Relaxed surfaces of BiZr3Te (P4/nmm)

Miller indices refer to the conventional cell with roughly a = 3.8 Å, c = 16.8 Å. A slab's termination, or an adsorbate's site, needn't be the most stable one. Unless it was free, the lattice is the bulk crystal's, which may come from another functional.

A (001) slab (4 Bi, 4 Te and 12 Zr atoms), relaxed in r2SCAN+rVV10:
20
Lattice="5.3878 0 0 0 5.3878 0 0 0 29.608" pbc="T T F"
Te 0 1.347 7.469
Te 2.694 4.041 7.469
Zr 2.694 1.347 8.728
Zr 0 4.041 8.728
Zr 0 1.347 10.494
Zr 2.694 4.041 10.494
Zr 2.694 1.347 12.223
Zr 0 4.041 12.223
Bi 0 1.347 13.585
Bi 2.694 4.041 13.585
Bi 2.694 1.347 16.023
Bi 0 4.041 16.023
Zr 0 1.347 17.385
Zr 2.694 4.041 17.385
Zr 2.694 1.347 19.114
Zr 0 4.041 19.114
Zr 0 1.347 20.88
Zr 2.694 4.041 20.88
Te 2.694 1.347 22.139
Te 0 4.041 22.139

A (112) slab (12 Bi, 12 Te and 36 Zr atoms, net moment 0.2 μB), relaxed in r2SCAN+rVV10:
60
Lattice="5.3878 0 0 0 18.3955 0 0 0 29.7522" pbc="T T F"
Bi 1.347 1.795 7.012
Te 1.347 11.013 7.382
Zr 4.041 2.6 7.988
Zr 4.041 11.918 8.202
Bi 1.347 16.381 8.771
Zr 1.347 4.071 8.868
Te 1.347 6.962 9.008
Zr 1.347 13.442 8.953
Zr 4.041 5.759 9.147
Zr 4.041 15.145 9.114
Bi 4.041 0.374 9.909
Te 4.041 9.803 10.163
Zr 1.347 1.546 10.321
Zr 1.347 10.94 10.541
Zr 4.041 3.338 10.989
Zr 4.041 12.74 11.092
Zr 1.347 5.147 11.597
Zr 1.347 14.586 11.614
Te 4.041 6.261 11.969
Bi 4.041 15.723 11.988
Bi 1.347 17.964 12.557
Te 1.347 9.07 12.764
Zr 4.041 0.882 12.965
Zr 4.041 10.297 13.112
Zr 1.347 2.49 13.472
Zr 1.347 11.98 13.622
Zr 4.041 4.169 14.066
Zr 4.041 13.591 14.157
Te 1.347 5.351 14.483
Bi 1.347 14.873 14.576
Bi 4.041 17.184 15.176
Te 4.041 8.31 15.27
Zr 1.347 0.07 15.595
Zr 1.347 9.493 15.686
Zr 4.041 1.682 16.13
Zr 4.041 11.171 16.28
Zr 1.347 3.365 16.641
Zr 1.347 12.779 16.787
Te 4.041 4.592 16.988
Bi 4.041 14.093 17.196
Te 1.347 7.4 17.783
Bi 1.347 16.334 17.765
Zr 4.041 17.471 18.138
Zr 4.041 8.514 18.155
Zr 1.347 0.922 18.66
Zr 1.347 10.323 18.763
Zr 4.041 2.721 19.212
Zr 4.041 12.115 19.431
Te 1.347 3.859 19.589
Bi 1.347 13.287 19.843
Zr 1.347 7.902 20.605
Zr 1.347 16.911 20.638
Te 4.041 6.699 20.744
Zr 4.041 0.22 20.799
Zr 4.041 9.59 20.885
Bi 4.041 15.676 20.981
Zr 1.347 1.743 21.551
Zr 1.347 11.062 21.764
Te 4.041 2.649 22.37
Bi 4.041 11.866 22.74

A (112) slab (12 Bi, 12 Te and 36 Zr atoms), relaxed in r2SCAN+rVV10 with the first 30 atoms held:
60
Lattice="5.3878 0 0 0 18.3955 0 0 0 32.1574" pbc="T T F"
Bi 4.041 17.175 12.566
Te 4.041 8.256 12.652
Zr 1.347 0.084 12.966
Zr 1.347 9.434 13.013
Zr 4.041 1.727 13.469
Zr 4.041 11.146 13.537
Zr 1.347 3.438 13.993
Zr 1.347 12.789 14.04
Te 4.041 4.617 14.354
Bi 4.041 14.093 14.44
Bi 1.347 16.386 15.142
Te 1.347 7.467 15.227
Zr 4.041 17.69 15.542
Zr 4.041 8.645 15.588
Zr 1.347 0.938 16.045
Zr 1.347 10.357 16.113
Zr 4.041 2.649 16.569
Zr 4.041 12 16.616
Te 1.347 3.828 16.93
Bi 1.347 13.304 17.015
Bi 4.041 15.597 17.718
Te 4.041 6.678 17.803
Zr 1.347 16.901 18.117
Zr 1.347 7.856 18.164
Zr 4.041 0.148 18.621
Zr 4.041 9.568 18.688
Zr 1.347 1.86 19.145
Zr 1.347 11.211 19.192
Te 4.041 3.039 19.506
Bi 4.041 12.515 19.591
Te 4.041 10.186 7.286
Zr 1.347 11.1 8.106
Bi 4.041 15.555 8.648
Zr 4.041 12.622 8.839
Zr 1.347 14.354 9.003
Bi 1.347 18.356 9.583
Te 1.347 8.985 10.065
Zr 4.041 0.818 10.497
Zr 4.041 10.151 10.45
Zr 1.347 11.929 10.986
Zr 1.347 2.386 11.236
Te 1.347 5.267 11.4
Zr 4.041 13.782 11.492
Zr 4.041 4.076 11.551
Bi 1.347 14.95 11.851
Bi 1.347 14.74 20.306
Zr 4.041 7.218 20.607
Zr 4.041 15.908 20.665
Te 1.347 6.027 20.758
Zr 1.347 8.908 20.921
Zr 1.347 17.761 21.172
Zr 4.041 1.143 21.707
Zr 4.041 10.476 21.66
Te 1.347 2.309 22.093
Bi 1.347 11.334 22.574
Zr 1.347 15.336 23.154
Zr 4.041 17.068 23.319
Bi 4.041 14.135 23.509
Zr 1.347 0.194 24.052
Te 4.041 1.108 24.871

A (112) slab (16 Bi, 16 Te and 48 Zr atoms), relaxed in r2SCAN+rVV10 with the first 30 atoms held:
80
Lattice="5.3878 0 0 0 18.3955 0 0 0 37.309" pbc="T T F"
Bi 1.347 16.386 15.142
Te 1.347 7.467 15.227
Zr 4.041 17.69 15.542
Zr 4.041 8.645 15.588
Zr 1.347 0.938 16.045
Zr 1.347 10.357 16.113
Zr 4.041 2.649 16.569
Zr 4.041 12 16.616
Te 1.347 3.828 16.93
Bi 1.347 13.304 17.015
Bi 4.041 15.597 17.718
Te 4.041 6.678 17.803
Zr 1.347 16.901 18.117
Zr 1.347 7.856 18.164
Zr 4.041 0.148 18.621
Zr 4.041 9.568 18.688
Zr 1.347 1.86 19.145
Zr 1.347 11.211 19.192
Te 4.041 3.039 19.506
Bi 4.041 12.515 19.591
Bi 1.347 14.808 20.294
Te 1.347 5.889 20.379
Zr 4.041 7.067 20.74
Zr 4.041 16.112 20.693
Zr 1.347 17.755 21.196
Zr 1.347 8.779 21.264
Zr 4.041 1.071 21.721
Zr 4.041 10.422 21.767
Te 1.347 2.25 22.082
Bi 1.347 11.726 22.167
Te 4.041 10.153 7.294
Zr 1.347 11.068 8.107
Bi 4.041 15.536 8.645
Zr 4.041 12.599 8.831
Zr 1.347 14.33 8.976
Bi 1.347 0.051 9.548
Te 1.347 8.975 10.087
Zr 4.041 0.881 10.502
Zr 4.041 10.142 10.459
Zr 1.347 11.931 10.979
Zr 1.347 2.381 11.343
Te 1.347 5.269 11.434
Zr 4.041 13.78 11.485
Zr 4.041 4.082 11.596
Bi 1.347 14.958 11.816
Bi 4.041 17.151 12.504
Te 4.041 8.245 12.672
Zr 1.347 18.32 12.879
Zr 1.347 9.464 13.03
Zr 4.041 1.726 13.495
Zr 4.041 11.17 13.52
Zr 1.347 12.817 14.012
Zr 1.347 3.532 14.054
Te 4.041 4.67 14.403
Bi 4.041 14.095 14.453
Te 4.041 5.047 22.906
Bi 4.041 14.017 22.856
Zr 1.347 6.184 23.255
Zr 1.347 15.295 23.297
Zr 4.041 7.99 23.813
Zr 4.041 16.942 23.789
Zr 1.347 0.252 24.279
Zr 1.347 9.791 24.43
Te 4.041 1.471 24.637
Bi 4.041 10.961 24.805
Bi 1.347 13.154 25.493
Zr 4.041 5.634 25.713
Zr 4.041 14.332 25.824
Te 1.347 4.447 25.875
Zr 1.347 7.335 25.966
Zr 1.347 16.181 26.331
Zr 4.041 8.835 26.806
Zr 4.041 17.97 26.85
Te 1.347 0.742 27.222
Bi 1.347 9.665 27.761
Zr 1.347 13.782 28.333
Zr 4.041 15.513 28.478
Bi 4.041 12.576 28.664
Zr 1.347 17.044 29.202
Te 4.041 17.959 30.015

A (113) slab (20 Bi, 20 Te and 60 Zr atoms, net moment 0.4 μB), relaxed in r2SCAN+rVV10 with the first 50 atoms held:
100
Lattice="5.3878 0 0 0 38.7133 0 0 0 29.7882" pbc="T T F"
Zr 1.347 10.465 11.808
Zr 4.041 29.822 11.808
Zr 1.347 4.392 11.982
Zr 4.041 23.749 11.982
Bi 4.041 18.197 12.396
Bi 1.347 37.554 12.396
Te 4.041 5.512 12.497
Te 1.347 24.869 12.497
Zr 4.041 12.092 12.555
Zr 1.347 31.449 12.555
Zr 4.041 0.08 12.965
Zr 1.347 19.436 12.965
Zr 1.347 13.653 13.273
Zr 4.041 33.01 13.273
Zr 1.347 1.641 13.683
Te 1.347 8.221 13.741
Zr 4.041 20.997 13.683
Te 4.041 27.577 13.741
Bi 4.041 14.893 13.842
Bi 1.347 34.249 13.842
Zr 4.041 9.341 14.256
Zr 1.347 28.697 14.256
Zr 4.041 3.268 14.43
Zr 1.347 22.624 14.43
Bi 1.347 17.072 14.844
Bi 4.041 36.429 14.844
Te 1.347 4.387 14.945
Te 4.041 23.744 14.945
Zr 1.347 10.967 15.003
Zr 4.041 30.324 15.003
Zr 4.041 18.311 15.413
Zr 1.347 37.668 15.413
Zr 4.041 12.529 15.721
Zr 1.347 31.885 15.721
Zr 4.041 0.516 16.13
Zr 1.347 19.873 16.13
Te 4.041 7.096 16.189
Te 1.347 26.453 16.189
Bi 1.347 13.768 16.29
Bi 4.041 33.124 16.29
Zr 1.347 8.216 16.704
Zr 4.041 27.572 16.704
Zr 1.347 2.143 16.878
Zr 4.041 21.499 16.878
Bi 4.041 15.947 17.292
Bi 1.347 35.304 17.292
Te 4.041 3.263 17.392
Te 1.347 22.619 17.392
Zr 4.041 9.843 17.451
Zr 1.347 29.199 17.451
Bi 1.347 1.631 7.085
Zr 4.041 2.265 8.142
Te 1.347 10.808 8.639
Te 4.041 30.145 8.631
Zr 1.347 3.7 9.147
Zr 4.041 5.338 9.645
Zr 4.041 11.599 9.575
Bi 1.347 19.896 9.605
Zr 1.347 30.946 9.568
Te 1.347 6.549 9.658
Bi 4.041 38.636 9.868
Zr 1.347 1.084 10.434
Zr 1.347 13.063 10.437
Zr 4.041 32.389 10.438
Bi 1.347 15.98 10.725
Zr 4.041 20.593 10.654
Zr 4.041 14.769 10.944
Zr 1.347 34.095 10.946
Bi 4.041 35.28 10.865
Zr 4.041 2.752 11.218
Te 4.041 9.297 11.279
Te 1.347 28.647 11.28
Zr 1.347 22.061 11.582
Zr 1.347 17.179 17.715
Zr 4.041 36.365 17.805
Zr 4.041 18.795 18.244
Zr 1.347 11.528 18.266
Zr 4.041 30.907 18.294
Zr 1.347 38.144 18.575
Bi 4.041 12.699 18.812
Bi 1.347 32.028 18.835
Te 1.347 6.078 19.027
Zr 4.041 7.28 19.037
Te 4.041 25.41 19.03
Zr 1.347 26.623 19.039
Zr 1.347 20.291 19.091
Zr 4.041 1.103 19.331
Zr 1.347 8.921 19.536
Zr 4.041 28.264 19.528
Te 1.347 2.216 19.869
Te 4.041 21.049 20.039
Zr 1.347 35.472 20.201
Bi 4.041 34.215 20.379
Zr 4.041 10.358 20.538
Zr 1.347 29.647 20.538
Zr 4.041 37.15 20.602
Zr 1.347 38.566 21.533
Bi 1.347 10.983 21.606
Bi 4.041 30.339 21.599
Te 4.041 0.645 22.465

A (102) slab (16 Bi, 16 Te and 48 Zr atoms, net moment 4.5 μB), relaxed in r2SCAN+rVV10 with the first 30 atoms held:
80
Lattice="7.6195 0 0 0.0001 19.1682 0 0 0 29.1199" pbc="T T F"
Zr 2.857 8.046 12.197
Zr 6.667 8.046 12.197
Bi 0.952 13.833 12.628
Bi 4.762 13.833 12.628
Zr 2.857 19.061 12.817
Zr 6.667 19.061 12.817
Zr 0.952 5.646 13.234
Zr 4.762 5.646 13.234
Bi 2.857 10.874 13.422
Bi 6.667 10.874 13.422
Zr 0.952 16.661 13.853
Zr 4.762 16.661 13.853
Te 2.857 3.758 14.492
Te 6.667 3.758 14.492
Zr 0.952 8.866 14.628
Zr 4.762 8.866 14.628
Zr 2.857 14.327 14.918
Zr 6.667 14.327 14.918
Te 0.952 0.266 15.055
Te 4.762 0.266 15.055
Zr 2.857 6.532 15.693
Zr 6.667 6.532 15.693
Bi 0.952 12.318 16.124
Bi 4.762 12.318 16.124
Zr 2.857 17.546 16.313
Zr 6.667 17.546 16.313
Zr 0.952 4.132 16.729
Zr 4.762 4.132 16.729
Bi 2.857 9.36 16.918
Bi 6.667 9.36 16.918
Te 0.953 0.366 7.53
Te 4.767 0.356 7.519
Te 2.97 7.134 7.534
Zr 0.95 12.004 7.973
Zr 2.85 17.422 8.071
Zr 6.676 17.419 8.062
Bi 0.95 15.272 8.773
Zr 2.62 9.589 8.92
Bi 4.768 15.356 8.861
Zr 6.92 9.472 9.015
Zr 2.874 1.152 9.585
Zr 6.656 1.162 9.588
Zr 0.98 7.14 9.819
Zr 4.764 7.265 9.847
Bi 6.455 12.404 9.763
Bi 3.006 12.465 9.842
Zr 0.952 18.11 10.429
Zr 4.772 18.124 10.45
Te 6.66 5.272 10.919
Te 2.879 5.242 11.002
Zr 4.758 10.362 11.149
Zr 0.925 10.571 11.203
Zr 2.855 15.708 11.228
Zr 6.67 15.727 11.244
Te 0.955 1.831 11.645
Te 4.764 1.839 11.661
Zr 0.94 15.14 17.326
Zr 4.772 15.139 17.343
Zr 1.003 7.537 18.283
Te 6.786 2.615 18.36
Zr 6.661 12.645 18.387
Zr 2.866 12.736 18.398
Te 2.726 2.658 18.566
Zr 6.27 5.637 18.648
Te 0.961 17.998 18.552
Te 4.754 17.993 18.571
Zr 3.262 5.553 18.833
Zr 4.695 8.413 18.998
Zr 2.836 15.997 19.586
Zr 6.684 16.049 19.595
Bi 1.078 10.943 20.245
Zr 4.934 3.241 20.317
Zr 0.614 4.614 20.405
Bi 4.705 11.018 20.45
Zr 0.884 13.844 20.444
Zr 4.813 13.885 20.447
Bi 6.984 7.632 20.913
Bi 2.583 7.448 21.055
Zr 4.96 5.691 21.5
Te 6.568 3.52 22.666

A (312) slab (20 Bi, 20 Te and 60 Zr atoms), relaxed in r2SCAN+rVV10 with the first 40 atoms held:
100
Lattice="12.0474 0 0 -4.8189 17.753 0 0 0 28.5842" pbc="T T F"
Bi 3.614 0.202 12.068
Te 1.205 8.79 12.107
Zr 7.229 7.569 12.274
Zr 4.819 16.603 12.253
Zr 1.205 5.795 12.517
Zr -1.205 14.901 12.486
Zr 4.819 13.128 12.729
Zr 7.229 4.093 12.751
Bi 1.205 2.742 12.936
Te -1.205 11.907 12.896
Bi 7.229 0.365 13.261
Te 4.819 8.953 13.301
Zr -3.614 16.767 13.446
Zr -1.205 7.732 13.468
Zr 4.819 5.959 13.711
Zr 2.41 15.065 13.68
Zr 10.843 4.256 13.944
Zr 8.433 13.291 13.923
Bi 4.819 2.905 14.129
Te 2.41 12.07 14.09
Bi 10.843 0.529 14.455
Te 8.433 9.117 14.494
Zr 0 16.931 14.64
Zr 2.41 7.896 14.662
Zr 8.433 6.122 14.905
Zr 6.024 15.228 14.873
Zr 2.41 4.42 15.138
Zr 0 13.455 15.116
Bi 8.433 3.069 15.323
Te 6.024 12.234 15.283
Bi 2.41 0.692 15.648
Te 0 9.28 15.688
Zr 3.614 17.094 15.834
Zr 6.024 8.059 15.855
Zr 0 6.286 16.098
Zr -2.409 15.392 16.067
Zr 6.024 4.583 16.331
Zr 3.614 13.618 16.31
Bi 0 3.232 16.517
Te -2.409 12.397 16.477
Zr 4.987 6.147 7.914
Bi -0.196 17.531 8.078
Zr 4.693 3.048 8.217
Te 2.345 7.761 8.223
Bi 2.64 16.566 8.315
Bi 1.985 2.198 9.032
Zr 8.349 6.608 9.025
Te -0.159 11.875 8.957
Zr 8.301 3.873 9.168
Zr 0.142 14.67 9.202
Zr 2.544 5.136 9.363
Te 6.025 8.315 9.625
Zr -2.428 16.392 9.927
Bi 6.635 17.045 9.918
Zr 0.095 7.085 9.993
Te 3.628 11.841 10.321
Zr -0.043 3.894 10.425
Zr 5.858 5.345 10.43
Zr 3.539 14.667 10.359
Bi 6.184 2.221 10.499
Zr -2.307 12.998 10.478
Te 9.71 8.544 10.801
Zr 3.614 7.451 11.071
Zr 1.206 16.653 11.068
Bi 9.644 2.529 11.524
Te 7.251 11.867 11.488
Zr 1.191 12.916 11.542
Zr 3.609 3.612 11.586
Zr 9.614 5.622 11.583
Zr 7.319 14.777 11.609
Zr 3.525 6.41 16.975
Zr 9.652 8.27 17.043
Zr 1.229 15.565 17.002
Zr 7.234 17.575 16.998
Bi 6.018 0.904 17.06
Te 3.592 9.321 17.096
Zr 9.637 4.533 17.516
Zr 7.23 13.736 17.513
Te 1.133 12.643 17.783
Bi 9.477 1.213 18.085
Zr 1.104 8.189 18.106
Zr 7.302 6.519 18.226
Zr 4.985 15.842 18.154
Zr -1.161 17.292 18.16
Te 7.215 9.345 18.263
Zr -1.299 14.102 18.591
Bi 4.213 4.148 18.672
Zr 1.227 4.795 18.656
Te 4.818 12.872 18.959
Zr -3.748 16.052 19.221
Zr -1.344 6.517 19.381
Zr 2.541 17.313 19.416
Bi 1.63 1.237 19.551
Te -1.044 9.313 19.626
Zr 2.495 14.578 19.56
Bi 8.208 4.626 20.273
Zr 10.969 0.387 20.367
Te -3.549 13.426 20.361
Bi 11.042 3.656 20.505
Zr 5.858 15.04 20.67

A (102) slab (16 Bi, 16 Te and 48 Zr atoms), relaxed in r2SCAN+rVV10 with the first 32 atoms held:
80
Lattice="7.6195 0 0 0.0001 19.1682 0 0 0 29.5463" pbc="T T F"
Zr 2.857 9.561 12.197
Zr 6.667 9.561 12.197
Bi 0.952 15.347 12.628
Bi 4.762 15.347 12.628
Zr 2.857 1.407 12.817
Zr 6.667 1.407 12.817
Zr 0.952 7.161 13.234
Zr 4.762 7.161 13.234
Bi 2.857 12.389 13.422
Bi 6.667 12.389 13.422
Zr 0.952 18.175 13.853
Zr 4.762 18.175 13.853
Te 2.857 5.273 14.492
Te 6.667 5.273 14.492
Zr 0.952 10.38 14.628
Zr 4.762 10.38 14.628
Zr 2.857 15.841 14.918
Zr 6.667 15.841 14.918
Te 0.952 1.78 15.055
Te 4.762 1.78 15.055
Zr 2.857 8.046 15.693
Zr 6.667 8.046 15.693
Bi 0.952 13.833 16.124
Bi 4.762 13.833 16.124
Zr 2.857 19.061 16.313
Zr 6.667 19.061 16.313
Zr 0.952 5.646 16.729
Zr 4.762 5.646 16.729
Bi 2.857 10.874 16.918
Bi 6.667 10.874 16.918
Zr 0.952 16.661 17.349
Zr 4.762 16.661 17.349
Te 2.858 8.844 7.507
Te 6.668 8.844 7.507
Zr 2.819 0.07 8.146
Zr 6.629 0.07 8.146
Bi 0.925 17.032 8.703
Bi 4.734 17.032 8.703
Zr 2.863 11.177 9.1
Zr 6.673 11.177 9.1
Zr 2.893 2.485 9.412
Zr 6.703 2.485 9.412
Bi 2.851 14.077 9.628
Bi 6.661 14.077 9.628
Zr 0.953 8.726 9.746
Zr 4.763 8.726 9.746
Zr 0.943 0.341 10.582
Zr 4.753 0.341 10.582
Te 2.858 6.806 10.958
Te 6.667 6.806 10.958
Zr 2.847 17.129 11.178
Zr 6.657 17.129 11.178
Zr 0.951 12.09 11.253
Zr 4.76 12.09 11.253
Te 0.978 3.268 11.497
Te 4.788 3.268 11.497
Te 2.832 3.785 18.049
Te 6.641 3.785 18.049
Zr 2.859 14.131 18.293
Zr 6.669 14.131 18.293
Zr 0.962 9.092 18.368
Zr 4.772 9.092 18.368
Te 0.952 0.247 18.588
Te 4.762 0.247 18.588
Zr 2.866 6.712 18.965
Zr 6.676 6.712 18.965
Zr 2.856 17.496 19.801
Zr 6.666 17.496 19.801
Bi 0.958 12.144 19.918
Bi 4.768 12.144 19.918
Zr 0.917 4.568 20.134
Zr 4.726 4.568 20.134
Zr 0.947 15.044 20.447
Zr 4.756 15.044 20.447
Bi 2.885 9.189 20.843
Bi 6.695 9.189 20.843
Zr 0.99 6.983 21.4
Zr 4.8 6.983 21.4
Te 0.951 17.378 22.039
Te 4.761 17.378 22.039
